Relaxed structures from a DFT study of O at the coincidence interface of Ir(111) with N-terminated WC-type TaN(0001)

They can include metastable forms and reference structures, such as a clean host or a free molecule. Learned potentials proposed many of the starting structures, and made any amorphous part.

A periodic cell (Ir93N52OTa39), relaxed in r2SCAN with the first 42 atoms held:
185
Lattice="10.8748 0 0 -5.4374 9.4178 0 -0.4424 0.3898 22.8331" pbc="T T T"
Ta 2.518 2.429 19.241
Ta 5.437 3.144 19.211
Ta 8.373 3.817 19.227
Ta 0.431 4.548 19.25
Ta 3.359 5.335 19.235
Ta 6.307 6.026 19.199
Ta -1.634 6.714 19.235
Ta -3.7 8.926 19.242
Ta 7.546 0.942 19.285
Ta -0.363 1.655 19.287
Ta 1.271 7.481 19.29
Ta 4.24 8.224 19.278
Ta -0.823 9.672 19.267
N 5.052 4.891 20.339
N -2.933 5.482 20.339
N 4.171 2.059 20.404
N 7.041 2.669 20.366
N -0.926 3.288 20.415
N 2.119 4.188 20.413
N -0.013 6.172 20.416
N 3.01 7.044 20.401
N 6.004 7.678 20.366
N -2.02 8.349 20.378
N 9.274 0.473 20.512
N 1.413 1.151 20.454
N 0.789 9.212 20.477
Ir 5.238 0.463 22.201
Ir -0.283 5.341 22.249
Ir -0.427 0.524 22.306
Ir 2.227 0.54 22.324
Ir 7.886 0.484 22.339
Ir 3.841 2.701 22.312
Ir 6.597 2.845 22.31
Ir -1.568 2.986 22.341
Ir 2.414 5.045 22.276
Ir 5.122 5.132 22.324
Ir -3.023 5.276 22.327
Ir 3.671 7.456 22.255
Ir -4.503 7.576 22.338
Ir -1.763 7.695 22.265
Ir 1.035 7.58 22.386
Ir 1.052 2.857 22.463
Ir 6.939 4.042 1.65
Ir -1.242 8.757 1.639
Ir 0.125 1.701 1.708
Ir 2.858 1.66 1.705
Ir 5.603 1.66 1.653
Ir 8.317 1.709 1.674
Ir 4.223 3.996 1.663
Ir -1.224 4.092 1.681
Ir 1.489 4.051 1.692
Ir -2.607 6.418 1.66
Ir 0.109 6.416 1.674
Ir 2.84 6.352 1.666
Ir 5.539 6.367 1.661
Ir -3.996 8.739 1.683
Ir 4.205 8.734 1.682
Ir 1.505 8.753 1.673
Ir 1.489 0.908 3.912
Ir 4.225 0.896 3.861
Ir 6.939 0.902 3.875
Ir 9.648 0.913 3.887
Ir 2.861 3.238 3.879
Ir 5.579 3.246 3.875
Ir 0.122 3.272 3.902
Ir 8.282 3.263 3.879
Ir -1.24 5.625 3.893
Ir 1.501 5.602 3.894
Ir 4.209 5.591 3.879
Ir 6.919 5.607 3.879
Ir -2.583 7.971 3.876
Ir 0.144 7.973 3.89
Ir 2.86 7.963 3.869
Ir 5.556 7.953 3.894
Ir 0.142 0.124 6.085
Ir 2.865 0.131 6.082
Ir 5.578 0.124 6.092
Ir 8.296 0.106 6.111
Ir -1.24 2.477 6.124
Ir 1.481 2.48 6.125
Ir 4.213 2.475 6.107
Ir 6.93 2.475 6.119
Ir -2.592 4.832 6.116
Ir 0.129 4.831 6.101
Ir 2.843 4.817 6.107
Ir 5.572 4.813 6.112
Ir -3.933 7.186 6.089
Ir -1.224 7.191 6.093
Ir 1.5 7.163 6.092
Ir 4.22 7.165 6.104
Ir 1.469 8.697 8.202
Ir 0.08 1.692 8.322
Ir 2.847 1.717 8.323
Ir 5.58 1.696 8.346
Ir 8.251 1.666 8.341
Ir 4.187 4.008 8.329
Ir 6.905 4.033 8.334
Ir 2.858 6.35 8.342
Ir 0.148 6.386 8.283
Ir 5.607 6.357 8.313
Ir -2.524 6.459 8.323
Ir 4.23 8.711 8.293
Ir -3.914 8.777 8.29
Ir -1.188 8.804 8.301
Ir -1.278 4.094 8.371
Ir 1.448 4.064 8.351
O 1.424 8.473 10.159
Ir 5.726 7.935 10.439
Ir -2.455 8.116 10.441
Ir 9.589 0.77 10.471
Ir 1.452 0.956 10.451
Ir 4.202 1.108 10.503
Ir 8.115 3.201 10.505
Ir -0.069 3.267 10.495
Ir 2.668 3.342 10.522
Ir 4.483 5.364 10.523
Ir 7.17 5.658 10.513
Ir -0.969 5.902 10.508
Ir 3.207 7.626 10.545
Ir 6.872 0.904 10.805
N 7.079 2.607 12.225
N 0.001 6.271 12.243
N 4.23 1.915 12.316
N 2.143 4.056 12.307
N 5.01 4.778 12.319
N -2.948 5.528 12.343
N 9.292 0.488 12.422
N 1.3 1.148 12.422
N -0.72 3.29 12.369
N 2.852 7.03 12.364
N 5.859 7.769 12.417
N -2.126 8.404 12.377
N 0.872 9.262 12.399
Ta 0.445 4.595 13.444
Ta 7.567 0.967 13.54
Ta 2.556 2.404 13.483
Ta 5.471 3.123 13.484
Ta 8.395 3.818 13.469
Ta 3.348 5.326 13.459
Ta 6.261 6 13.474
Ta -1.649 6.707 13.468
Ta 1.219 7.489 13.486
Ta 4.175 8.187 13.53
Ta -3.742 8.906 13.547
Ta -0.827 9.643 13.489
Ta -0.382 1.676 13.56
N 9.213 0.465 15.021
N 1.284 1.196 15.01
N 4.203 1.918 14.966
N 7.139 2.64 14.961
N -0.819 3.359 14.981
N 2.113 4.104 14.953
N 5.042 4.826 14.958
N -2.902 5.514 14.954
N 0.011 6.251 14.953
N 2.93 6.993 14.986
N 5.866 7.709 14.996
N -2.069 8.428 14.987
N 0.844 9.165 15.001
Ta 7.548 0.947 16.405
Ta -0.393 1.674 16.407
Ta 2.531 2.408 16.372
Ta 5.455 3.127 16.353
Ta 8.389 3.842 16.36
Ta 0.436 4.572 16.359
Ta 3.359 5.304 16.357
Ta 6.294 6.021 16.354
Ta -1.65 6.741 16.359
Ta 1.269 7.473 16.381
Ta 4.198 8.195 16.396
Ta -3.738 8.92 16.387
Ta -0.816 9.646 16.38
N 5.028 4.826 17.735
N -2.901 5.532 17.738
N 9.234 0.464 17.819
N 1.29 1.198 17.783
N 4.201 1.928 17.767
N 7.127 2.628 17.763
N -0.815 3.356 17.773
N 2.099 4.104 17.758
N 0.024 6.26 17.776
N 2.933 6.998 17.782
N 5.884 7.717 17.764
N -2.052 8.442 17.766
N 0.855 9.162 17.813

A periodic cell (Ir93N52OTa39), relaxed in r2SCAN with the first 42 atoms held:
185
Lattice="10.8748 0 0 -5.4374 9.4178 0 -0.4424 0.3898 22.8331" pbc="T T T"
Ta 2.518 2.429 19.241
Ta 5.437 3.144 19.211
Ta 8.373 3.817 19.227
Ta 0.431 4.548 19.25
Ta 3.359 5.335 19.235
Ta 6.307 6.026 19.199
Ta -1.634 6.714 19.235
Ta -3.7 8.926 19.242
Ta 7.546 0.942 19.285
Ta -0.363 1.655 19.287
Ta 1.271 7.481 19.29
Ta 4.24 8.224 19.278
Ta -0.823 9.672 19.267
N 5.052 4.891 20.339
N -2.933 5.482 20.339
N 4.171 2.059 20.404
N 7.041 2.669 20.366
N -0.926 3.288 20.415
N 2.119 4.188 20.413
N -0.013 6.172 20.416
N 3.01 7.044 20.401
N 6.004 7.678 20.366
N -2.02 8.349 20.378
N 9.274 0.473 20.512
N 1.413 1.151 20.454
N 0.789 9.212 20.477
Ir 5.238 0.463 22.201
Ir -0.283 5.341 22.249
Ir -0.427 0.524 22.306
Ir 2.227 0.54 22.324
Ir 7.886 0.484 22.339
Ir 3.841 2.701 22.312
Ir 6.597 2.845 22.31
Ir -1.568 2.986 22.341
Ir 2.414 5.045 22.276
Ir 5.122 5.132 22.324
Ir -3.023 5.276 22.327
Ir 3.671 7.456 22.255
Ir -4.503 7.576 22.338
Ir -1.763 7.695 22.265
Ir 1.035 7.58 22.386
Ir 1.052 2.857 22.463
Ir -1.248 8.752 1.64
Ir 0.113 1.687 1.71
Ir 2.857 1.65 1.703
Ir 5.601 1.655 1.653
Ir 8.311 1.706 1.676
Ir 1.481 4.049 1.698
Ir 4.218 3.991 1.662
Ir 6.934 4.04 1.651
Ir -1.231 4.09 1.681
Ir 2.836 6.349 1.663
Ir -2.612 6.414 1.661
Ir 0.102 6.413 1.676
Ir 5.532 6.363 1.662
Ir -4.006 8.734 1.681
Ir 1.5 8.748 1.678
Ir 4.198 8.727 1.677
Ir 1.482 0.9 3.91
Ir 4.212 0.886 3.87
Ir 6.921 0.892 3.879
Ir 9.627 0.906 3.906
Ir 2.85 3.228 3.873
Ir 5.565 3.237 3.878
Ir 0.113 3.257 3.883
Ir 8.271 3.257 3.879
Ir -1.252 5.619 3.9
Ir 1.487 5.588 3.894
Ir 4.197 5.582 3.88
Ir 6.909 5.602 3.875
Ir 2.842 7.95 3.875
Ir 5.547 7.946 3.898
Ir -2.601 7.967 3.867
Ir 0.126 7.966 3.899
Ir 0.123 0.11 6.09
Ir 2.847 0.111 6.093
Ir 5.57 0.108 6.117
Ir -1.248 2.475 6.113
Ir 1.471 2.469 6.111
Ir 4.204 2.461 6.113
Ir 6.915 2.469 6.115
Ir -2.61 4.828 6.12
Ir 0.111 4.828 6.112
Ir 2.832 4.806 6.112
Ir 5.559 4.802 6.112
Ir -3.946 7.175 6.098
Ir -1.234 7.175 6.117
Ir 1.491 7.171 6.086
Ir 4.211 7.159 6.085
Ir 2.843 9.52 6.101
Ir 0.191 6.412 8.243
Ir 0.073 1.687 8.311
Ir 2.836 1.702 8.328
Ir 8.236 1.66 8.331
Ir 1.428 4.029 8.336
Ir 4.177 3.993 8.344
Ir 6.897 4.022 8.334
Ir -1.288 4.058 8.333
Ir 2.887 6.334 8.294
Ir 5.587 6.341 8.326
Ir -2.558 6.436 8.344
Ir 1.514 8.713 8.327
Ir 4.216 8.703 8.292
Ir -3.945 8.771 8.296
Ir -1.201 8.779 8.317
Ir 5.572 1.671 8.352
O 0.619 6.533 10.11
Ir 5.605 7.929 10.449
Ir -2.555 8.112 10.442
Ir 9.561 0.798 10.469
Ir 1.411 0.95 10.457
Ir 4.195 1.085 10.499
Ir 7.982 3.099 10.526
Ir -0.141 3.252 10.488
Ir 2.626 3.334 10.526
Ir 4.365 5.41 10.507
Ir 7.067 5.632 10.509
Ir 2.936 7.757 10.452
Ir 6.859 0.638 10.554
Ir -1.085 6.007 10.78
N 4.251 1.924 12.295
N 7.146 2.679 12.29
N 2.136 4.069 12.313
N 5.022 4.817 12.286
N -2.869 5.518 12.296
N 2.914 7.092 12.329
N 0.89 9.2 12.288
N 9.298 0.507 12.418
N 1.289 1.161 12.42
N -0.71 3.321 12.384
N -0.027 6.247 12.42
N 5.852 7.789 12.411
N -2.131 8.414 12.38
Ta 3.365 5.334 13.447
Ta 7.552 0.975 13.481
Ta 2.577 2.406 13.477
Ta 5.478 3.142 13.465
Ta 8.411 3.84 13.489
Ta 0.473 4.582 13.503
Ta 6.287 6.016 13.456
Ta -1.655 6.74 13.523
Ta 1.251 7.491 13.482
Ta 4.182 8.198 13.53
Ta -3.727 8.917 13.542
Ta -0.801 9.645 13.454
Ta -0.377 1.691 13.554
N 5.049 4.835 14.941
N 9.218 0.475 15.01
N 1.295 1.201 15.007
N 4.214 1.924 14.956
N 7.139 2.643 14.96
N -0.803 3.362 14.996
N 2.132 4.106 14.962
N -2.898 5.527 14.957
N 0.032 6.267 15.003
N 2.946 7.002 14.975
N 5.88 7.71 14.99
N -2.059 8.436 14.991
N 0.853 9.172 14.963
Ta 5.462 3.13 16.345
Ta 6.299 6.025 16.349
Ta 7.553 0.953 16.386
Ta -0.388 1.677 16.406
Ta 2.541 2.411 16.371
Ta 8.393 3.844 16.365
Ta 0.446 4.577 16.378
Ta 3.37 5.309 16.354
Ta -1.641 6.749 16.378
Ta 1.279 7.479 16.382
Ta 4.206 8.201 16.391
Ta -3.73 8.926 16.386
Ta -0.807 9.654 16.369
N 5.034 4.828 17.732
N -2.901 5.534 17.741
N 9.235 0.467 17.814
N 1.294 1.201 17.782
N 4.207 1.93 17.763
N 7.13 2.627 17.759
N -0.812 3.357 17.776
N 2.109 4.105 17.761
N 0.032 6.266 17.785
N 2.94 7.002 17.78
N 5.889 7.72 17.762
N -2.047 8.451 17.767
N 0.861 9.169 17.806

A periodic cell (Ir93N52OTa39), relaxed in r2SCAN with the first 42 atoms held:
185
Lattice="10.8748 0 0 -5.4374 9.4178 0 -0.4424 0.3898 22.8331" pbc="T T T"
Ta 2.518 2.429 19.241
Ta 5.437 3.144 19.211
Ta 8.373 3.817 19.227
Ta 0.431 4.548 19.25
Ta 3.359 5.335 19.235
Ta 6.307 6.026 19.199
Ta -1.634 6.714 19.235
Ta -3.7 8.926 19.242
Ta 7.546 0.942 19.285
Ta -0.363 1.655 19.287
Ta 1.271 7.481 19.29
Ta 4.24 8.224 19.278
Ta -0.823 9.672 19.267
N 5.052 4.891 20.339
N -2.933 5.482 20.339
N 4.171 2.059 20.404
N 7.041 2.669 20.366
N -0.926 3.288 20.415
N 2.119 4.188 20.413
N -0.013 6.172 20.416
N 3.01 7.044 20.401
N 6.004 7.678 20.366
N -2.02 8.349 20.378
N 9.274 0.473 20.512
N 1.413 1.151 20.454
N 0.789 9.212 20.477
Ir 5.238 0.463 22.201
Ir -0.283 5.341 22.249
Ir -0.427 0.524 22.306
Ir 2.227 0.54 22.324
Ir 7.886 0.484 22.339
Ir 3.841 2.701 22.312
Ir 6.597 2.845 22.31
Ir -1.568 2.986 22.341
Ir 2.414 5.045 22.276
Ir 5.122 5.132 22.324
Ir -3.023 5.276 22.327
Ir 3.671 7.456 22.255
Ir -4.503 7.576 22.338
Ir -1.763 7.695 22.265
Ir 1.035 7.58 22.386
Ir 1.052 2.857 22.463
Ir 6.937 4.04 1.649
Ir -1.246 8.751 1.64
Ir 0.119 1.692 1.714
Ir 2.863 1.651 1.706
Ir 5.604 1.655 1.653
Ir 8.316 1.706 1.673
Ir 1.488 4.047 1.696
Ir 4.222 3.992 1.662
Ir -1.225 4.088 1.68
Ir 2.839 6.347 1.662
Ir -2.611 6.417 1.654
Ir 0.106 6.413 1.673
Ir 5.542 6.365 1.656
Ir -3.999 8.729 1.678
Ir 1.501 8.749 1.674
Ir 4.202 8.727 1.679
Ir 1.488 0.889 3.895
Ir 4.222 0.885 3.87
Ir 6.931 0.889 3.877
Ir 9.634 0.903 3.9
Ir 2.859 3.226 3.873
Ir 5.573 3.235 3.874
Ir 0.125 3.26 3.895
Ir 8.277 3.254 3.875
Ir -1.244 5.615 3.887
Ir 1.495 5.592 3.889
Ir 4.206 5.584 3.869
Ir 6.912 5.6 3.878
Ir -2.585 7.966 3.883
Ir 0.143 7.965 3.898
Ir 2.854 7.952 3.868
Ir 5.552 7.951 3.894
Ir 0.132 0.117 6.087
Ir 2.855 0.12 6.104
Ir -1.246 2.475 6.118
Ir 1.487 2.461 6.116
Ir 4.215 2.457 6.119
Ir 6.923 2.46 6.111
Ir -2.607 4.827 6.097
Ir 0.107 4.836 6.089
Ir 2.85 4.814 6.094
Ir 5.565 4.804 6.103
Ir -3.946 7.181 6.091
Ir -1.236 7.183 6.083
Ir 1.492 7.17 6.101
Ir 4.217 7.159 6.086
Ir 0.142 9.518 6.114
Ir 2.85 9.51 6.104
Ir 1.469 4.076 8.178
Ir 8.242 1.649 8.324
Ir 0.073 1.698 8.315
Ir 5.585 1.668 8.34
Ir 4.212 4 8.339
Ir 6.906 4.025 8.321
Ir -1.291 4.087 8.337
Ir 2.861 6.343 8.315
Ir 5.589 6.343 8.313
Ir -2.549 6.44 8.316
Ir 0.131 6.42 8.295
Ir 4.22 8.7 8.294
Ir -3.944 8.78 8.299
Ir -1.181 8.77 8.322
Ir 2.852 1.709 8.354
Ir 1.507 8.651 8.364
O 1.399 4.197 10.137
Ir -2.534 8.077 10.431
Ir 6.868 0.597 10.548
Ir 9.556 0.781 10.46
Ir 4.258 0.924 10.473
Ir 1.394 0.954 10.459
Ir 7.912 3.054 10.537
Ir -0.301 3.242 10.543
Ir 4.441 5.399 10.517
Ir 7.132 5.619 10.518
Ir -1.008 5.942 10.515
Ir 2.987 7.735 10.472
Ir 5.639 7.908 10.451
Ir 2.908 3.146 10.798
N 4.223 2.013 12.23
N -0.003 6.25 12.244
N 7.123 2.696 12.316
N 5.018 4.831 12.323
N -2.948 5.541 12.348
N 2.914 7.072 12.328
N 0.874 9.208 12.281
N 9.286 0.517 12.416
N 1.269 1.15 12.432
N -0.751 3.328 12.427
N 2.198 4.035 12.423
N 5.848 7.779 12.42
N -2.142 8.402 12.359
Ta 4.615 0.24 13.442
Ta 1.229 7.486 13.441
Ta 7.537 0.979 13.484
Ta 2.553 2.383 13.533
Ta 5.464 3.138 13.485
Ta 8.396 3.848 13.499
Ta 0.467 4.607 13.48
Ta 3.365 5.344 13.487
Ta 6.271 6.023 13.483
Ta -1.641 6.729 13.469
Ta 4.176 8.214 13.525
Ta -3.729 8.916 13.548
Ta -0.388 1.692 13.576
N 9.212 0.475 15.011
N 1.292 1.201 15.021
N 4.209 1.917 14.957
N 7.131 2.637 14.97
N -0.813 3.368 15.007
N 2.116 4.112 14.995
N 5.039 4.834 14.96
N -2.9 5.53 14.966
N 0.024 6.267 14.953
N 2.94 7.006 14.977
N 5.872 7.717 14.999
N -2.059 8.438 14.974
N 0.841 9.169 14.951
Ta 7.547 0.952 16.386
Ta -0.393 1.679 16.413
Ta 2.535 2.412 16.39
Ta 5.458 3.129 16.354
Ta 8.389 3.846 16.37
Ta 0.44 4.58 16.373
Ta 3.362 5.313 16.368
Ta 6.297 6.028 16.358
Ta -1.644 6.75 16.358
Ta 1.273 7.482 16.368
Ta 4.2 8.203 16.393
Ta -3.733 8.925 16.389
Ta -0.811 9.649 16.364
N 5.031 4.829 17.738
N -2.899 5.538 17.74
N 9.23 0.467 17.816
N 1.29 1.198 17.787
N 4.206 1.926 17.767
N 7.128 2.625 17.762
N -0.814 3.359 17.778
N 2.101 4.109 17.767
N 0.027 6.269 17.776
N 2.934 7.005 17.78
N 5.885 7.722 17.764
N -2.048 8.447 17.763
N 0.857 9.167 17.803

A periodic cell (Ir93N52OTa39), relaxed in r2SCAN with the first 42 atoms held:
185
Lattice="10.8748 0 0 -5.4374 9.4178 0 -0.4424 0.3898 22.8331" pbc="T T T"
Ta 2.518 2.429 19.241
Ta 5.437 3.144 19.211
Ta 8.373 3.817 19.227
Ta 0.431 4.548 19.25
Ta 3.359 5.335 19.235
Ta 6.307 6.026 19.199
Ta -1.634 6.714 19.235
Ta -3.7 8.926 19.242
Ta 7.546 0.942 19.285
Ta -0.363 1.655 19.287
Ta 1.271 7.481 19.29
Ta 4.24 8.224 19.278
Ta -0.823 9.672 19.267
N 5.052 4.891 20.339
N -2.933 5.482 20.339
N 4.171 2.059 20.404
N 7.041 2.669 20.366
N -0.926 3.288 20.415
N 2.119 4.188 20.413
N -0.013 6.172 20.416
N 3.01 7.044 20.401
N 6.004 7.678 20.366
N -2.02 8.349 20.378
N 9.274 0.473 20.512
N 1.413 1.151 20.454
N 0.789 9.212 20.477
Ir 5.238 0.463 22.201
Ir -0.283 5.341 22.249
Ir -0.427 0.524 22.306
Ir 2.227 0.54 22.324
Ir 7.886 0.484 22.339
Ir 3.841 2.701 22.312
Ir 6.597 2.845 22.31
Ir -1.568 2.986 22.341
Ir 2.414 5.045 22.276
Ir 5.122 5.132 22.324
Ir -3.023 5.276 22.327
Ir 3.671 7.456 22.255
Ir -4.503 7.576 22.338
Ir -1.763 7.695 22.265
Ir 1.035 7.58 22.386
Ir 1.052 2.857 22.463
Ir -1.259 8.757 1.637
Ir 0.11 1.693 1.714
Ir 2.856 1.652 1.704
Ir 5.594 1.658 1.657
Ir 8.307 1.706 1.677
Ir 1.477 4.048 1.699
Ir 4.214 3.993 1.665
Ir 6.93 4.04 1.652
Ir -1.236 4.09 1.682
Ir 2.829 6.349 1.665
Ir -2.617 6.417 1.661
Ir 0.097 6.416 1.675
Ir 5.528 6.363 1.662
Ir -4.005 8.739 1.678
Ir 1.491 8.75 1.678
Ir 4.192 8.729 1.684
Ir 1.472 0.9 3.912
Ir 4.205 0.888 3.876
Ir 6.915 0.894 3.882
Ir 9.619 0.901 3.905
Ir 2.84 3.234 3.88
Ir 5.559 3.24 3.881
Ir 0.105 3.264 3.897
Ir 8.263 3.257 3.885
Ir -1.261 5.617 3.897
Ir 1.476 5.594 3.892
Ir 4.191 5.589 3.88
Ir 6.897 5.601 3.88
Ir -2.607 7.963 3.886
Ir 0.122 7.97 3.897
Ir 2.839 7.954 3.875
Ir 5.543 7.953 3.882
Ir 0.103 0.108 6.1
Ir 2.83 0.109 6.101
Ir 5.553 0.107 6.115
Ir -1.265 2.474 6.119
Ir 1.457 2.461 6.112
Ir 4.191 2.453 6.113
Ir 6.905 2.467 6.123
Ir -2.627 4.825 6.12
Ir 0.095 4.826 6.108
Ir 2.816 4.801 6.095
Ir 5.54 4.803 6.124
Ir -3.973 7.174 6.094
Ir -1.255 7.183 6.094
Ir 1.466 7.175 6.101
Ir 4.181 7.161 6.111
Ir 2.825 9.518 6.115
Ir 2.77 6.312 8.226
Ir 0.044 1.69 8.327
Ir 2.821 1.696 8.329
Ir 8.217 1.662 8.336
Ir 1.389 4.004 8.316
Ir 4.168 3.991 8.333
Ir 6.871 4.031 8.347
Ir 5.549 6.346 8.339
Ir -2.579 6.437 8.336
Ir 0.098 6.404 8.286
Ir 4.196 8.715 8.302
Ir -3.965 8.76 8.3
Ir -1.219 8.781 8.327
Ir 5.556 1.674 8.351
Ir -1.314 4.086 8.372
Ir 1.444 8.688 8.357
O 2.565 5.936 10.185
Ir -2.537 8.087 10.447
Ir 9.554 0.81 10.476
Ir 1.414 0.943 10.459
Ir 4.199 1.08 10.509
Ir 7.987 3.11 10.534
Ir -0.1 3.302 10.497
Ir 2.625 3.276 10.523
Ir 7.11 5.639 10.544
Ir -0.972 5.923 10.5
Ir 2.94 7.877 10.501
Ir 5.619 7.942 10.461
Ir 6.869 0.651 10.555
Ir 4.455 5.32 10.598
N 0.008 6.272 12.237
N 4.267 1.921 12.306
N 7.157 2.689 12.305
N 2.168 4.043 12.316
N 5.076 4.779 12.335
N -2.928 5.544 12.345
N 0.907 9.219 12.291
N 9.306 0.539 12.435
N 1.306 1.165 12.427
N -0.697 3.315 12.377
N 2.966 7.168 12.376
N 5.869 7.788 12.427
N -2.109 8.401 12.363
Ta 0.489 4.613 13.445
Ta 3.375 5.341 13.445
Ta 1.251 7.481 13.437
Ta 7.565 0.982 13.489
Ta 2.59 2.405 13.489
Ta 5.493 3.122 13.493
Ta 8.429 3.847 13.482
Ta 6.291 6.022 13.492
Ta -1.632 6.721 13.47
Ta -3.708 8.92 13.543
Ta -0.793 9.638 13.452
Ta -0.356 1.697 13.566
Ta 4.214 8.22 13.555
N 0.041 6.264 14.948
N 9.229 0.481 15.021
N 1.306 1.201 15.013
N 4.222 1.92 14.964
N 7.153 2.64 14.967
N -0.794 3.369 14.99
N 2.139 4.114 14.951
N 5.056 4.831 14.958
N -2.882 5.526 14.961
N 2.958 6.997 14.98
N 5.893 7.713 15.005
N -2.047 8.434 14.979
N 0.861 9.166 14.956
Ta 7.56 0.952 16.389
Ta -0.379 1.681 16.409
Ta 2.547 2.412 16.373
Ta 5.469 3.129 16.354
Ta 8.404 3.846 16.365
Ta 0.454 4.58 16.359
Ta 3.374 5.31 16.355
Ta 6.309 6.025 16.359
Ta -1.632 6.747 16.358
Ta 1.286 7.477 16.367
Ta 4.213 8.202 16.4
Ta -3.72 8.925 16.387
Ta -0.8 9.649 16.367
N 5.037 4.828 17.736
N -2.89 5.536 17.74
N 9.239 0.469 17.817
N 1.299 1.201 17.783
N 4.21 1.927 17.764
N 7.136 2.627 17.761
N -0.806 3.361 17.774
N 2.109 4.108 17.758
N 0.035 6.266 17.773
N 2.941 7.001 17.779
N 5.895 7.721 17.765
N -2.04 8.446 17.763
N 0.865 9.166 17.804

A periodic cell (Ir93N52OTa39), relaxed in r2SCAN with the first 42 atoms held:
185
Lattice="10.8748 0 0 -5.4374 9.4178 0 -0.4424 0.3898 22.8331" pbc="T T T"
Ta 2.518 2.429 19.241
Ta 5.437 3.144 19.211
Ta 8.373 3.817 19.227
Ta 0.431 4.548 19.25
Ta 3.359 5.335 19.235
Ta 6.307 6.026 19.199
Ta -1.634 6.714 19.235
Ta -3.7 8.926 19.242
Ta 7.546 0.942 19.285
Ta -0.363 1.655 19.287
Ta 1.271 7.481 19.29
Ta 4.24 8.224 19.278
Ta -0.823 9.672 19.267
N 5.052 4.891 20.339
N -2.933 5.482 20.339
N 4.171 2.059 20.404
N 7.041 2.669 20.366
N -0.926 3.288 20.415
N 2.119 4.188 20.413
N -0.013 6.172 20.416
N 3.01 7.044 20.401
N 6.004 7.678 20.366
N -2.02 8.349 20.378
N 9.274 0.473 20.512
N 1.413 1.151 20.454
N 0.789 9.212 20.477
Ir 5.238 0.463 22.201
Ir -0.283 5.341 22.249
Ir -0.427 0.524 22.306
Ir 2.227 0.54 22.324
Ir 7.886 0.484 22.339
Ir 3.841 2.701 22.312
Ir 6.597 2.845 22.31
Ir -1.568 2.986 22.341
Ir 2.414 5.045 22.276
Ir 5.122 5.132 22.324
Ir -3.023 5.276 22.327
Ir 3.671 7.456 22.255
Ir -4.503 7.576 22.338
Ir -1.763 7.695 22.265
Ir 1.035 7.58 22.386
Ir 1.052 2.857 22.463
Ir -1.247 8.757 1.641
Ir 0.116 1.698 1.716
Ir 2.857 1.655 1.709
Ir 5.6 1.659 1.654
Ir 8.313 1.711 1.676
Ir 4.217 3.995 1.663
Ir 6.935 4.041 1.65
Ir -1.228 4.09 1.675
Ir 1.48 4.053 1.697
Ir -2.612 6.418 1.66
Ir 0.101 6.412 1.666
Ir 2.835 6.351 1.663
Ir 5.534 6.366 1.661
Ir -4.002 8.737 1.687
Ir 4.199 8.733 1.682
Ir 1.498 8.754 1.676
Ir 1.482 0.905 3.912
Ir 4.218 0.889 3.873
Ir 6.925 0.894 3.878
Ir 9.629 0.907 3.902
Ir 2.85 3.237 3.875
Ir 5.566 3.244 3.87
Ir 0.115 3.274 3.901
Ir 8.27 3.263 3.884
Ir -1.249 5.626 3.893
Ir 1.489 5.6 3.899
Ir 4.197 5.591 3.882
Ir 6.909 5.609 3.876
Ir -2.59 7.971 3.882
Ir 0.137 7.96 3.883
Ir 2.849 7.958 3.872
Ir 5.545 7.953 3.897
Ir 0.124 0.123 6.094
Ir 2.847 0.127 6.099
Ir 5.572 0.121 6.127
Ir -1.244 2.487 6.107
Ir 1.464 2.486 6.115
Ir 4.191 2.476 6.106
Ir 6.926 2.472 6.105
Ir -2.598 4.842 6.099
Ir 0.115 4.848 6.113
Ir 2.824 4.831 6.109
Ir 5.56 4.815 6.109
Ir -3.951 7.186 6.095
Ir -1.231 7.2 6.105
Ir 1.478 7.183 6.102
Ir 4.205 7.17 6.098
Ir 2.843 9.521 6.119
Ir 0.066 1.699 8.315
Ir 2.809 1.723 8.315
Ir 5.577 1.738 8.251
Ir 8.248 1.67 8.332
Ir 4.151 4.032 8.312
Ir 1.419 4.065 8.346
Ir 6.927 4.069 8.308
Ir 0.144 6.417 8.327
Ir 5.576 6.351 8.326
Ir -2.553 6.45 8.337
Ir 4.219 8.709 8.294
Ir -3.942 8.776 8.294
Ir -1.203 8.79 8.307
Ir -1.281 4.1 8.352
Ir 2.833 6.344 8.354
Ir 1.504 8.667 8.357
O 5.674 2.139 10.23
Ir 5.644 7.928 10.447
Ir -2.528 8.1 10.447
Ir 9.565 0.79 10.466
Ir 1.407 0.961 10.456
Ir 8.04 3.127 10.545
Ir -0.137 3.266 10.498
Ir 2.607 3.358 10.509
Ir 4.412 5.37 10.512
Ir 7.119 5.619 10.528
Ir -1.003 5.93 10.523
Ir 3.005 7.774 10.482
Ir 6.924 0.549 10.592
Ir 4.059 1.047 10.567
N 0.004 6.259 12.242
N 7.192 2.697 12.319
N 2.145 4.049 12.315
N 5.027 4.778 12.298
N -2.945 5.535 12.344
N 2.917 7.072 12.322
N 0.896 9.182 12.323
N 9.31 0.513 12.427
N 1.296 1.148 12.433
N 4.192 1.894 12.361
N -0.707 3.3 12.391
N 5.855 7.777 12.417
N -2.135 8.394 12.377
Ta 3.368 5.324 13.444
Ta 7.561 0.965 13.497
Ta 2.559 2.401 13.508
Ta 5.48 3.111 13.47
Ta 8.426 3.84 13.494
Ta 0.469 4.6 13.451
Ta 6.266 6.009 13.472
Ta -1.639 6.712 13.471
Ta 1.245 7.471 13.456
Ta 4.181 8.194 13.532
Ta -0.798 9.624 13.468
Ta -0.371 1.679 13.572
Ta -3.731 8.903 13.55
N 5.046 4.82 14.946
N 9.217 0.467 15.016
N 1.294 1.193 15.018
N 4.215 1.917 14.975
N 7.144 2.633 14.967
N -0.805 3.36 14.998
N 2.126 4.107 14.958
N -2.894 5.521 14.961
N 0.027 6.255 14.954
N 2.945 6.991 14.972
N 5.875 7.704 14.997
N -2.056 8.425 14.983
N 0.853 9.159 14.972
Ta 7.553 0.946 16.391
Ta -0.387 1.674 16.411
Ta 2.54 2.407 16.378
Ta 5.463 3.123 16.35
Ta 8.395 3.841 16.367
Ta 0.445 4.574 16.363
Ta 3.367 5.304 16.353
Ta 6.3 6.019 16.353
Ta -1.641 6.741 16.36
Ta 1.278 7.472 16.371
Ta 4.204 8.194 16.393
Ta -3.73 8.918 16.388
Ta -0.807 9.645 16.373
N 5.033 4.825 17.733
N -2.897 5.534 17.74
N 9.235 0.463 17.816
N 1.294 1.196 17.785
N 4.207 1.926 17.766
N 7.13 2.623 17.761
N -0.81 3.356 17.775
N 2.105 4.105 17.759
N 0.03 6.262 17.775
N 2.937 6.997 17.778
N 5.887 7.716 17.763
N -2.046 8.442 17.765
N 0.861 9.162 17.806
